Relaxed structures from a DFT study of Ge on Sb's site at the coherent twin boundary on (111) in GaSb (F-43m)

They can include metastable forms and reference structures, such as a clean host or a free molecule. Learned potentials proposed many of the starting structures, and made any amorphous part.

A guest at one site (Ga120GeSb119, charge -1), relaxed in r2SCAN:
240
Lattice="13.009 -7.5107 0 0 15.0215 0 0 0 35.4334" pbc="T T T"
Ga 6.504 -3.753 -0.001
Ga 10.842 -3.754 0.003
Ga 0.001 0.003 0.001
Ga 4.335 0.003 0.001
Ga 8.672 0.002 -0.001
Ga 2.168 3.757 0.001
Ga 6.503 3.756 0.003
Ga 10.841 3.758 -0.001
Ga 0 7.513 -0.001
Ga 4.336 7.513 -0.001
Ga 8.673 7.513 -0.001
Ga 2.168 11.27 0.003
Sb 6.504 -3.754 2.651
Sb 10.847 -3.759 2.656
Sb 0.003 0.002 2.653
Sb 4.333 0.002 2.653
Sb 8.671 0 2.651
Sb 2.168 3.752 2.653
Sb 6.498 3.752 2.656
Sb 10.84 3.757 2.651
Sb 0.001 7.511 2.651
Sb 4.335 7.511 2.651
Sb 8.673 7.51 2.651
Sb 2.168 11.273 2.657
Ga 8.674 -5.006 3.538
Ga 10.841 -1.252 3.538
Ga 6.502 -1.25 3.54
Ga 8.672 2.504 3.538
Ga 2.168 6.256 3.54
Ga 6.504 6.258 3.538
Ga 10.844 6.261 3.54
Ga 0.001 10.016 3.538
Ga 4.336 10.015 3.538
Ga 2.168 -1.245 3.559
Ga 0.006 2.501 3.559
Ga 4.331 2.501 3.559
Sb 8.677 -5.011 6.188
Sb 6.499 -1.25 6.189
Sb 10.845 -1.256 6.188
Sb 2.168 -1.217 6.207
Sb 0.031 2.483 6.207
Sb 4.304 2.483 6.206
Sb 8.668 2.5 6.188
Sb 2.169 6.251 6.189
Sb 6.501 6.254 6.188
Sb 10.847 6.26 6.19
Sb 0 10.017 6.188
Sb 4.336 10.018 6.188
Ga 10.853 -6.254 7.08
Ga 4.325 -2.498 7.08
Ga 8.67 -2.503 7.07
Ga 6.493 1.257 7.08
Ga 10.841 1.25 7.071
Ga 0.001 4.992 7.079
Ga 4.337 4.991 7.08
Ga 8.677 5.007 7.07
Ga 2.169 8.757 7.07
Ga 6.505 8.761 7.071
Ga 0.013 12.523 7.081
Ga 2.169 1.25 7.263
Sb 10.882 -6.25 9.749
Sb 4.304 -2.478 9.749
Sb 8.674 -2.508 9.741
Ge 2.169 1.248 9.739
Sb 10.841 1.248 9.742
Sb 6.464 1.26 9.749
Sb 0.01 4.962 9.748
Sb 4.327 4.962 9.749
Sb 8.67 5.002 9.741
Sb 2.169 8.761 9.741
Sb 6.505 8.759 9.742
Sb 0.03 12.544 9.749
Ga 6.496 -1.252 10.605
Ga 10.858 -1.269 10.612
Ga 2.167 -1.072 10.559
Ga 0.159 2.407 10.559
Ga 4.177 2.408 10.558
Ga 8.652 2.49 10.612
Ga 2.167 6.247 10.605
Ga 6.485 6.243 10.613
Ga 10.845 6.259 10.605
Ga 0.001 10.032 10.612
Ga 4.334 10.032 10.613
Ga 8.692 10.001 10.613
Sb 2.169 -1.244 13.231
Sb 0.01 2.495 13.231
Sb 4.328 2.495 13.23
Sb 8.676 -5.01 13.269
Sb 6.497 -1.25 13.265
Sb 10.843 -1.257 13.268
Sb 8.67 2.501 13.268
Sb 2.169 6.246 13.265
Sb 6.504 6.253 13.269
Sb 10.85 6.261 13.265
Sb 0.002 10.013 13.268
Sb 4.335 10.014 13.269
Ga 6.506 -3.755 14.145
Ga 10.859 -3.769 14.135
Ga 0.015 0.005 14.145
Ga 4.322 0.005 14.145
Ga 8.67 -0.007 14.144
Ga 2.169 3.735 14.144
Ga 6.487 3.741 14.135
Ga 10.84 3.756 14.145
Ga 0.005 7.506 14.145
Ga 4.333 7.506 14.145
Ga 8.676 7.505 14.145
Ga 2.167 11.283 14.135
Sb 6.506 -3.757 16.805
Sb 10.845 -3.759 16.799
Sb 0.002 -0.001 16.805
Sb 4.336 -0.001 16.805
Sb 8.673 -0.002 16.805
Sb 2.169 3.752 16.804
Sb 6.502 3.751 16.799
Sb 10.842 3.754 16.805
Sb 0.001 7.509 16.805
Sb 4.337 7.509 16.805
Sb 8.674 7.509 16.805
Sb 2.169 11.268 16.799
Ga 10.843 -6.261 17.689
Ga 4.336 -2.504 17.689
Ga 8.676 -2.508 17.686
Ga 2.168 1.25 17.693
Ga 6.503 1.249 17.689
Ga 10.841 1.25 17.689
Ga 0.002 5.003 17.689
Ga 4.336 5.004 17.689
Ga 8.67 5.003 17.686
Ga 2.169 8.764 17.687
Ga 6.505 8.761 17.689
Ga 0.001 12.518 17.689
Sb 10.841 -6.259 20.349
Sb 4.337 -2.504 20.349
Sb 8.674 -2.504 20.347
Sb 6.505 1.251 20.348
Sb 10.841 1.251 20.348
Sb 0.001 5.007 20.349
Sb 4.337 5.007 20.349
Sb 8.672 5.006 20.347
Sb 2.169 8.763 20.347
Sb 6.505 8.762 20.349
Sb 0 12.517 20.349
Sb 2.169 1.251 20.351
Ga 8.673 -5.008 21.235
Ga 2.168 -1.253 21.235
Ga 6.505 -1.253 21.233
Ga 10.841 -1.253 21.234
Ga 0 2.503 21.235
Ga 4.337 2.503 21.235
Ga 8.673 2.503 21.234
Ga 2.168 6.259 21.234
Ga 6.505 6.258 21.235
Ga 10.84 6.258 21.233
Ga 0 10.014 21.235
Ga 4.336 10.014 21.235
Sb 8.673 -5.006 23.891
Sb 2.168 -1.251 23.892
Sb 6.505 -1.251 23.89
Sb 10.841 -1.25 23.891
Sb 0 2.505 23.892
Sb 4.337 2.505 23.891
Sb 8.673 2.505 23.891
Sb 2.168 6.261 23.891
Sb 6.505 6.26 23.891
Sb 10.841 6.26 23.89
Sb 0 10.015 23.891
Sb 4.337 10.015 23.891
Ga 6.504 -3.754 24.783
Ga 10.84 -3.754 24.783
Ga -0.001 0.001 24.782
Ga 4.336 0.001 24.782
Ga 8.672 0.001 24.783
Ga 2.168 3.757 24.782
Ga 6.505 3.756 24.783
Ga 10.84 3.756 24.783
Ga 0 7.511 24.783
Ga 4.336 7.511 24.783
Ga 8.672 7.512 24.783
Ga 2.168 11.267 24.783
Sb 6.505 -3.752 27.457
Sb 10.841 -3.752 27.457
Sb 0 0.003 27.456
Sb 4.337 0.003 27.456
Sb 8.673 0.003 27.457
Sb 2.168 3.759 27.456
Sb 6.505 3.759 27.457
Sb 10.841 3.758 27.457
Sb 0 7.514 27.457
Sb 4.337 7.514 27.457
Sb 8.673 7.514 27.457
Sb 2.168 11.269 27.457
Ga 8.673 -5.003 28.349
Ga 2.169 -1.248 28.348
Ga 6.505 -1.248 28.349
Ga 10.841 -1.248 28.349
Ga 0.001 2.507 28.348
Ga 4.337 2.507 28.348
Ga 8.674 2.507 28.349
Ga 2.169 6.263 28.349
Ga 6.506 6.262 28.349
Ga 10.842 6.262 28.349
Ga 0.001 10.018 28.349
Ga 4.337 10.018 28.349
Sb 8.672 -5.004 31.001
Sb 2.167 -1.249 31
Sb 6.504 -1.249 31.001
Sb 10.84 -1.249 31.001
Sb -0.001 2.506 31
Sb 4.336 2.506 31
Sb 8.672 2.507 31.001
Sb 2.167 6.262 31.001
Sb 6.504 6.261 31.001
Sb 10.84 6.262 31.002
Sb -0.001 10.017 31.001
Sb 4.335 10.017 31.001
Ga 10.841 -6.256 31.89
Ga 4.336 -2.5 31.889
Ga 8.673 -2.501 31.89
Ga 2.168 1.255 31.888
Ga 6.504 1.255 31.889
Ga 10.841 1.255 31.889
Ga 0 5.01 31.889
Ga 4.336 5.01 31.889
Ga 8.672 5.01 31.89
Ga 2.168 8.766 31.89
Ga 6.504 8.766 31.889
Ga 0 12.521 31.89
Sb 10.841 -6.257 34.544
Sb 4.335 -2.501 34.543
Sb 8.673 -2.502 34.544
Sb 2.168 1.254 34.542
Sb 6.503 1.254 34.543
Sb 10.84 1.254 34.543
Sb 0 5.008 34.543
Sb 4.335 5.008 34.543
Sb 8.671 5.008 34.545
Sb 2.168 8.766 34.545
Sb 6.504 8.764 34.543
Sb 0 12.521 34.544

A guest at one site (Ga120GeSb119, charge -1), relaxed in r2SCAN:
240
Lattice="13.009 -7.5107 0 0 15.0215 0 0 0 35.4334" pbc="T T T"
Ga 6.505 -3.755 -0.002
Ga 10.843 -3.754 -0.002
Ga 0.004 0.002 0.001
Ga 4.338 0.006 0.022
Ga 8.671 0.002 0.002
Ga 2.175 3.752 0.021
Ga 6.501 3.752 0.021
Ga 10.842 3.756 -0.001
Ga 0.002 7.51 -0.002
Ga 4.338 7.508 0.001
Ga 8.674 7.51 -0.001
Ga 2.171 11.267 -0.002
Sb 6.503 -3.752 2.65
Sb 10.844 -3.755 2.649
Sb 0.002 7.508 2.65
Sb 2.169 11.269 2.649
Sb 0.009 0.006 2.652
Sb 4.335 0.038 2.672
Sb 8.663 0.006 2.652
Sb 2.2 3.736 2.672
Sb 6.471 3.737 2.672
Sb 10.838 3.755 2.65
Sb 4.337 7.501 2.652
Sb 8.67 7.509 2.65
Ga 8.673 -5.006 3.528
Ga 2.184 -1.248 3.537
Ga 6.489 -1.247 3.537
Ga 10.834 -1.247 3.525
Ga 0.011 2.516 3.538
Ga 8.662 2.516 3.538
Ga 2.165 6.244 3.537
Ga 6.509 6.244 3.538
Ga 10.848 6.264 3.526
Ga 0 10.015 3.528
Ga 4.337 10.007 3.526
Ga 4.336 2.505 3.725
Sb 8.671 -5.006 6.181
Sb 10.838 -1.251 6.178
Sb 2.174 -1.21 6.187
Sb 6.494 -1.209 6.186
Sb 0.038 2.49 6.187
Ge 4.334 2.504 6.182
Sb 8.631 2.49 6.188
Sb 2.198 6.231 6.186
Sb 6.472 6.232 6.188
Sb 10.841 6.26 6.178
Sb -0.001 10.014 6.181
Sb 4.335 10.014 6.178
Ga 4.335 -2.493 7.041
Ga 2.324 1.343 6.996
Ga 6.345 1.344 6.997
Ga 4.336 4.827 6.996
Ga 0.007 5.003 7.041
Ga 8.665 5.003 7.041
Ga 10.858 -6.25 7.052
Ga 8.655 -2.49 7.052
Ga 10.821 1.26 7.052
Ga 2.17 8.742 7.052
Ga 6.501 8.743 7.052
Ga 0.015 12.53 7.052
Sb 10.844 -6.257 9.729
Sb 4.335 -2.502 9.722
Sb 8.666 -2.5 9.729
Sb 2.181 1.26 9.694
Sb 6.488 1.261 9.694
Sb 10.834 1.254 9.729
Sb 0 5.006 9.722
Sb 4.335 4.991 9.694
Sb 8.669 5.007 9.722
Sb 2.167 8.757 9.729
Sb 6.502 8.758 9.729
Sb 0.003 12.521 9.729
Ga 8.67 -5.007 10.61
Ga 10.841 -1.254 10.609
Ga 2.171 -1.234 10.602
Ga 6.497 -1.234 10.602
Ga 0.015 2.498 10.602
Ga 4.334 2.504 10.622
Ga 8.653 2.499 10.602
Ga 13.007 2.503 10.61
Ga 2.179 6.246 10.602
Ga 6.489 6.246 10.603
Ga 10.836 6.257 10.61
Ga 4.334 10.017 10.61
Sb 8.672 -5.007 13.266
Sb 10.84 -1.252 13.266
Sb 2.169 -1.248 13.262
Sb 6.502 -1.248 13.261
Sb 0.003 2.504 13.261
Sb 4.335 2.504 13.275
Sb 8.668 2.503 13.261
Sb 2.169 6.256 13.262
Sb 6.502 6.256 13.262
Sb 10.84 6.259 13.267
Sb -0.001 10.014 13.266
Sb 4.335 10.014 13.266
Ga 6.503 -3.752 14.147
Ga 10.843 -3.757 14.147
Ga 0 0.001 14.148
Ga 8.669 0.001 14.148
Ga 10.836 3.753 14.147
Ga 0.001 7.509 14.147
Ga 4.335 7.508 14.148
Ga 8.668 7.509 14.147
Ga 2.167 11.269 14.147
Ga 4.335 0.001 14.154
Ga 2.168 3.754 14.154
Ga 6.502 3.754 14.154
Sb 6.504 -3.755 16.807
Sb 10.841 -3.756 16.808
Sb 0 0 16.808
Sb 4.336 -0.001 16.812
Sb 8.672 0 16.808
Sb 2.167 3.756 16.813
Sb 6.505 3.756 16.812
Sb 10.84 3.755 16.808
Sb 0 7.51 16.807
Sb 4.336 7.511 16.808
Sb 8.672 7.51 16.808
Sb 2.168 11.267 16.808
Ga 10.84 -6.259 17.694
Ga 4.335 -2.505 17.697
Ga 8.672 -2.504 17.694
Ga 13.008 -2.503 17.697
Ga 2.167 1.251 17.697
Ga 6.504 1.251 17.696
Ga 10.84 1.251 17.694
Ga 4.336 5.007 17.697
Ga 8.673 5.007 17.697
Ga 2.167 8.763 17.694
Ga 6.503 8.763 17.694
Ga -0.001 12.518 17.694
Sb 10.841 -6.259 20.353
Sb 4.337 -2.504 20.355
Sb 8.673 -2.504 20.352
Sb 2.168 1.252 20.354
Sb 6.505 1.252 20.354
Sb 10.841 1.252 20.353
Sb 0 5.008 20.355
Sb 4.337 5.008 20.354
Sb 8.674 5.008 20.355
Sb 2.168 8.763 20.353
Sb 6.505 8.763 20.353
Sb 0 12.518 20.353
Ga 8.672 -5.007 21.24
Ga 2.168 -1.253 21.241
Ga 6.505 -1.253 21.241
Ga 10.84 -1.252 21.241
Ga -0.001 2.503 21.241
Ga 4.336 2.503 21.24
Ga 8.673 2.503 21.241
Ga 2.168 6.259 21.241
Ga 6.505 6.259 21.241
Ga 10.841 6.259 21.241
Ga 0 10.014 21.24
Ga 4.336 10.013 21.241
Sb 8.674 -5.007 23.895
Sb 2.169 -1.252 23.896
Sb 6.506 -1.252 23.896
Sb 10.841 -1.251 23.896
Sb 0.001 2.503 23.896
Sb 4.337 2.504 23.895
Sb 8.674 2.504 23.896
Sb 2.169 6.259 23.896
Sb 6.505 6.259 23.896
Sb 10.842 6.259 23.896
Sb 0.001 10.014 23.895
Sb 4.337 10.014 23.896
Ga 6.505 -3.756 24.788
Ga 10.841 -3.756 24.788
Ga 0 0 24.789
Ga 4.337 0 24.788
Ga 8.673 0 24.789
Ga 2.168 3.755 24.788
Ga 6.505 3.755 24.788
Ga 10.841 3.755 24.788
Ga 0 7.511 24.788
Ga 4.337 7.511 24.789
Ga 8.673 7.511 24.788
Ga 2.168 11.266 24.788
Sb 6.507 -3.755 27.461
Sb 10.843 -3.755 27.461
Sb 0.002 0 27.462
Sb 4.338 0.001 27.46
Sb 8.675 0 27.462
Sb 2.17 3.756 27.46
Sb 6.507 3.756 27.46
Sb 10.843 3.756 27.461
Sb 0.002 7.511 27.461
Sb 4.339 7.511 27.462
Sb 8.675 7.511 27.461
Sb 2.17 11.267 27.461
Ga 8.676 -5.006 28.353
Ga 2.171 -1.251 28.354
Ga 6.507 -1.251 28.354
Ga 10.844 -1.251 28.354
Ga 0.003 2.504 28.354
Ga 4.339 2.504 28.353
Ga 8.675 2.505 28.354
Ga 2.171 6.259 28.354
Ga 6.507 6.259 28.354
Ga 10.843 6.259 28.355
Ga 0.003 10.015 28.353
Ga 4.339 10.016 28.354
Sb 8.674 -5.007 31.004
Sb 2.17 -1.251 31.005
Sb 6.506 -1.251 31.005
Sb 10.844 -1.253 31.006
Sb 0.002 2.503 31.005
Sb 4.338 2.503 31.004
Sb 8.673 2.503 31.005
Sb 2.171 6.258 31.005
Sb 6.505 6.258 31.005
Sb 10.84 6.258 31.006
Sb 0.002 10.014 31.004
Sb 4.338 10.016 31.005
Ga 10.843 -6.259 31.892
Ga 4.338 -2.501 31.896
Ga 8.675 -2.503 31.892
Ga 2.171 1.252 31.896
Ga 6.506 1.253 31.896
Ga 10.843 1.252 31.892
Ga 0.004 5.006 31.897
Ga 4.338 5.006 31.896
Ga 8.673 5.006 31.898
Ga 2.171 8.762 31.892
Ga 6.506 8.763 31.892
Ga 0.002 12.518 31.892
Sb 10.843 -6.26 34.544
Sb 8.674 -2.502 34.544
Sb 2.173 1.253 34.548
Sb 6.502 1.254 34.548
Sb 10.841 1.251 34.544
Sb 4.338 5.003 34.548
Sb 2.17 8.762 34.544
Sb 6.505 8.762 34.544
Sb 0.001 12.519 34.545
Sb 4.337 -2.496 34.55
Sb 0.008 5.004 34.551
Sb 8.667 5.004 34.551

A guest at one site (Ga120GeSb119, charge -1), relaxed in r2SCAN:
240
Lattice="13.009 -7.5107 0 0 15.0215 0 0 0 35.4334" pbc="T T T"
Sb 6.505 -3.754 2.65
Sb 0.001 0 2.65
Sb 4.337 0 2.649
Sb 8.673 0 2.65
Sb 2.169 3.755 2.649
Sb 6.505 3.755 2.649
Sb 10.84 3.754 2.65
Sb 0.002 7.51 2.65
Sb 4.337 7.51 2.65
Sb 8.672 7.51 2.65
Sb 10.843 -3.756 2.65
Sb 2.169 11.268 2.65
Ga 8.674 -5.007 3.537
Ga 10.842 -1.252 3.538
Ga 2.17 -1.25 3.542
Ga 6.505 -1.25 3.541
Ga 0.003 2.503 3.542
Ga 4.337 2.504 3.54
Ga 8.672 2.503 3.541
Ga 2.171 6.258 3.542
Ga 6.504 6.258 3.542
Ga 10.842 6.259 3.538
Ga 0.001 10.014 3.537
Ga 4.337 10.015 3.538
Sb 8.673 -5.007 6.187
Sb 10.842 -1.253 6.188
Sb 2.17 -1.247 6.193
Sb 6.504 -1.247 6.193
Sb 0.006 2.502 6.193
Sb 4.337 2.503 6.188
Sb 8.668 2.502 6.193
Sb 2.172 6.255 6.193
Sb 6.501 6.255 6.193
Sb 10.84 6.258 6.188
Sb 0 10.014 6.187
Sb 4.337 10.015 6.188
Ga 10.843 -6.258 7.08
Ga 4.337 -2.503 7.084
Ga 8.673 -2.502 7.079
Ga 2.175 1.255 7.101
Ga 6.499 1.255 7.1
Ga 10.84 1.252 7.079
Ga 0.002 5.007 7.084
Ga 4.337 5 7.101
Ga 8.673 5.007 7.084
Ga 2.169 8.761 7.079
Ga 6.505 8.761 7.079
Ga 0.002 12.519 7.079
Sb 10.843 -6.26 9.748
Sb 8.671 -2.502 9.748
Sb 10.838 1.251 9.748
Sb 2.169 8.76 9.748
Sb 6.503 8.76 9.748
Sb 0.001 12.519 9.748
Sb 4.336 -2.494 9.752
Sb 2.2 1.269 9.768
Sb 6.473 1.269 9.768
Sb 0.009 5.001 9.752
Sb 4.336 4.97 9.768
Sb 8.663 5.001 9.752
Ga 10.847 -1.257 10.63
Ga 2.162 -1.238 10.639
Ga 6.509 -1.237 10.639
Ga 0.01 2.49 10.639
Ga 8.661 2.49 10.639
Ga 2.183 6.255 10.639
Ga 6.488 6.255 10.639
Ga 10.833 6.254 10.63
Ga -0.001 10.013 10.631
Ga 4.335 10.021 10.63
Ga 8.672 10.013 10.631
Ga 4.336 2.502 10.82
Sb 8.673 -5.007 13.281
Sb 10.842 -1.253 13.281
Sb 2.199 -1.223 13.288
Sb 6.473 -1.223 13.288
Sb 0.041 2.515 13.288
Ge 4.337 2.503 13.278
Sb 8.632 2.516 13.288
Sb 2.178 6.217 13.288
Sb 6.495 6.217 13.288
Sb 10.84 6.258 13.281
Sb 0 10.014 13.281
Sb 4.337 10.015 13.281
Ga 10.86 -3.765 14.148
Ga 6.502 -3.735 14.148
Ga 0.007 0.003 14.141
Ga 8.665 0.004 14.141
Ga 4.336 0.182 14.091
Ga 2.326 3.663 14.091
Ga 6.346 3.663 14.091
Ga 10.821 3.746 14.148
Ga 0.017 7.498 14.148
Ga 4.336 7.502 14.141
Ga 8.654 7.498 14.147
Ga 2.17 11.287 14.148
Sb 6.503 -3.753 16.807
Sb 10.844 -3.756 16.807
Sb 0.008 0.004 16.804
Sb 4.336 0.011 16.768
Sb 8.665 0.004 16.804
Sb 2.178 3.749 16.768
Sb 6.495 3.749 16.768
Sb 10.838 3.755 16.807
Sb 0.001 7.508 16.807
Sb 4.336 7.502 16.804
Sb 8.671 7.508 16.807
Sb 2.17 11.268 16.807
Ga 4.336 -2.483 17.674
Ga 8.673 -2.5 17.684
Ga 10.837 1.248 17.684
Ga 2.182 1.259 17.683
Ga 6.49 1.259 17.683
Ga 0.018 4.996 17.674
Ga 4.336 4.99 17.683
Ga 8.654 4.996 17.674
Ga 13.008 5.01 17.684
Ga 2.172 8.761 17.684
Ga 6.5 8.761 17.684
Ga 10.843 8.759 17.684
Sb 10.841 -6.26 20.345
Sb 4.336 -2.499 20.337
Sb 8.673 -2.504 20.345
Sb 2.169 1.252 20.343
Sb 6.504 1.252 20.343
Sb 10.84 1.251 20.345
Sb 0.004 5.004 20.337
Sb 4.336 5.006 20.343
Sb 8.669 5.004 20.337
Sb 2.169 8.762 20.345
Sb 6.504 8.762 20.345
Sb 0 12.518 20.345
Ga 8.672 -5.008 21.228
Ga 2.168 -1.251 21.228
Ga 6.503 -1.251 21.228
Ga 10.844 -1.255 21.225
Ga 0.002 2.503 21.228
Ga 4.336 2.503 21.23
Ga 8.67 2.503 21.228
Ga 2.169 6.256 21.228
Ga 6.503 6.257 21.228
Ga 10.837 6.256 21.225
Ga 0 10.014 21.228
Ga 4.336 10.018 21.225
Sb 8.673 -5.007 23.886
Sb 2.169 -1.252 23.886
Sb 6.505 -1.252 23.886
Sb 10.842 -1.253 23.884
Sb 0 2.504 23.886
Sb 4.337 2.503 23.888
Sb 8.673 2.504 23.886
Sb 2.168 6.259 23.886
Sb 6.505 6.259 23.886
Sb 10.84 6.258 23.884
Sb 0 10.014 23.886
Sb 4.337 10.015 23.884
Ga 6.504 -3.756 24.777
Ga 10.841 -3.756 24.777
Ga 4.336 -0.001 24.777
Ga 8.673 -0.001 24.775
Ga 2.168 3.755 24.777
Ga 6.504 3.755 24.777
Ga 10.84 3.755 24.777
Ga 0 7.51 24.777
Ga 4.336 7.511 24.775
Ga 8.672 7.51 24.777
Ga 2.168 11.266 24.777
Ga -0.001 15.02 24.775
Sb 6.505 -3.755 27.452
Sb 10.842 -3.755 27.452
Sb 0.001 0 27.451
Sb 4.337 0 27.453
Sb 8.674 0 27.451
Sb 2.169 3.756 27.453
Sb 6.506 3.756 27.453
Sb 10.842 3.756 27.452
Sb 0.001 7.511 27.452
Sb 4.337 7.511 27.451
Sb 8.674 7.511 27.452
Sb 2.169 11.266 27.452
Ga 8.674 -5.007 28.343
Ga 2.169 -1.251 28.343
Ga 6.506 -1.251 28.343
Ga 10.842 -1.251 28.343
Ga 0.001 2.504 28.343
Ga 4.338 2.504 28.343
Ga 8.674 2.504 28.343
Ga 2.17 6.26 28.343
Ga 6.506 6.26 28.343
Ga 10.842 6.26 28.343
Ga 0.002 10.015 28.343
Ga 4.338 10.015 28.343
Sb 8.673 -5.007 30.997
Sb 2.168 -1.252 30.997
Sb 6.505 -1.252 30.997
Sb 10.841 -1.252 30.997
Sb 0 2.503 30.997
Sb 4.337 2.503 30.997
Sb 8.673 2.503 30.997
Sb 2.169 6.259 30.997
Sb 6.505 6.259 30.997
Sb 10.841 6.259 30.997
Sb 0 10.014 30.997
Sb 4.337 10.014 30.997
Ga 10.842 -6.259 31.885
Ga 4.337 -2.503 31.884
Ga 8.674 -2.504 31.885
Ga 2.169 1.252 31.884
Ga 6.505 1.252 31.884
Ga 10.842 1.252 31.885
Ga 0.001 5.007 31.884
Ga 4.337 5.007 31.884
Ga 8.674 5.007 31.884
Ga 2.169 8.763 31.885
Ga 6.505 8.763 31.885
Ga 0.001 12.518 31.885
Sb 10.841 -6.26 34.54
Sb 4.337 -2.504 34.539
Sb 8.674 -2.504 34.54
Sb 2.169 1.252 34.54
Sb 6.505 1.252 34.54
Sb 10.842 1.251 34.54
Sb 0.001 5.007 34.539
Sb 4.337 5.007 34.54
Sb 8.673 5.007 34.539
Sb 2.169 8.763 34.54
Sb 6.505 8.763 34.54
Sb 0 12.518 34.54
Ga 6.506 -3.755 35.429
Ga 10.843 -3.756 35.429
Ga 0.001 0 35.429
Ga 4.337 0 35.429
Ga 8.674 0 35.429
Ga 2.169 3.756 35.429
Ga 6.506 3.756 35.429
Ga 10.841 3.755 35.429
Ga 0.002 7.51 35.429
Ga 4.337 7.511 35.429
Ga 8.673 7.51 35.429
Ga 2.169 11.267 35.429
